Relaxed surfaces of MgNi3Ga2 (P-3m1)

Miller indices refer to the conventional cell with roughly a = 4.1 Å, c = 5.0 Å. A slab's termination, or an adsorbate's site, needn't be the most stable one. Unless it was free, the lattice is the bulk crystal's, which may come from another functional.

A (11-20) slab (8 Ga, 4 Mg and 12 Ni atoms), relaxed in RPBE:
24
Lattice="5.2398 0 0 0 7.277 0 0 0 20.622" pbc="T T F"
Mg 0 0 6.886
Ga 3.448 2.424 7.104
Ga 1.791 4.853 7.104
Ni 0.874 2.548 7.24
Ni 4.366 4.729 7.24
Ni 2.62 0 7.401
Ni 4.197 1.2 9.207
Ga 1.591 1.282 9.222
Ga 3.649 5.995 9.222
Ni 1.042 6.077 9.207
Mg 0 3.638 9.339
Ni 2.62 3.638 9.485
Ni 2.62 0 11.137
Mg 0 0 11.283
Ni 1.042 2.439 11.415
Ga 3.649 2.356 11.4
Ni 4.197 4.838 11.415
Ga 1.591 4.921 11.4
Ni 2.62 3.638 13.221
Ni 4.366 1.091 13.382
Ni 0.874 6.186 13.382
Ga 1.791 1.214 13.518
Ga 3.448 6.063 13.518
Mg 0 3.638 13.736

A (11-20) slab with CH3 added as an adsorbate (1 C, 8 Ga, 3 H, 4 Mg and 12 Ni atoms), relaxed in RPBE with the first 12 atoms held:
28
Lattice="5.2398 0 0 0 7.277 0 0 0 20.622" pbc="T T F"
Mg 0 0 5.636
Ga 3.448 2.424 5.854
Ga 1.791 4.853 5.854
Ni 0.874 2.548 5.99
Ni 4.366 4.729 5.99
Ni 2.62 0 6.151
Ni 4.197 1.2 7.957
Ga 1.591 1.282 7.972
Ga 3.649 5.995 7.972
Ni 1.042 6.077 7.957
Mg 0 3.638 8.089
Ni 2.62 3.638 8.235
Ni 2.604 0.003 9.939
Ga 3.635 2.339 10.134
Ni 1.017 2.423 10.128
Ga 1.578 4.906 10.107
Mg 5.187 7.259 10.093
Ni 4.2 4.789 10.186
Ni 2.488 3.584 11.918
Ga 1.608 1.081 12.134
Ni 0.831 6.005 12.132
Ni 4.068 1.123 12.305
Ga 3.388 5.966 12.252
Mg 5.134 3.51 12.501
C 4.315 1.92 14.19
H 5.175 2.546 14.519
H 3.41 2.381 14.606
H 4.486 0.962 14.7

A (11-20) slab with CH3 added as an adsorbate (1 C, 8 Ga, 3 H, 4 Mg and 12 Ni atoms), relaxed in RPBE with the first 12 atoms held:
28
Lattice="5.2398 0 0 0 7.277 0 0 0 20.622" pbc="T T F"
Mg 0 0 5.636
Ga 3.448 2.424 5.854
Ga 1.791 4.853 5.854
Ni 0.874 2.548 5.99
Ni 4.366 4.729 5.99
Ni 2.62 0 6.151
Ni 4.197 1.2 7.957
Ga 1.591 1.282 7.972
Ga 3.649 5.995 7.972
Ni 1.042 6.077 7.957
Mg 0 3.638 8.089
Ni 2.62 3.638 8.235
Ni 2.676 0.013 9.925
Mg 0.075 0.024 10.053
Ga 1.609 4.941 10.103
Ni 4.177 4.864 10.134
Ga 3.638 2.422 10.213
Ni 1.068 2.481 10.191
Ni 4.549 1.191 12.126
Ni 2.607 3.953 12.12
Ga 1.928 1.284 12.216
Ni 1.194 6.157 12.226
Ga 3.731 6.223 12.165
Mg 0.012 3.708 12.37
C 1.518 4.69 13.907
H 2.445 4.212 14.283
H 0.695 4.147 14.422
H 1.507 5.701 14.358
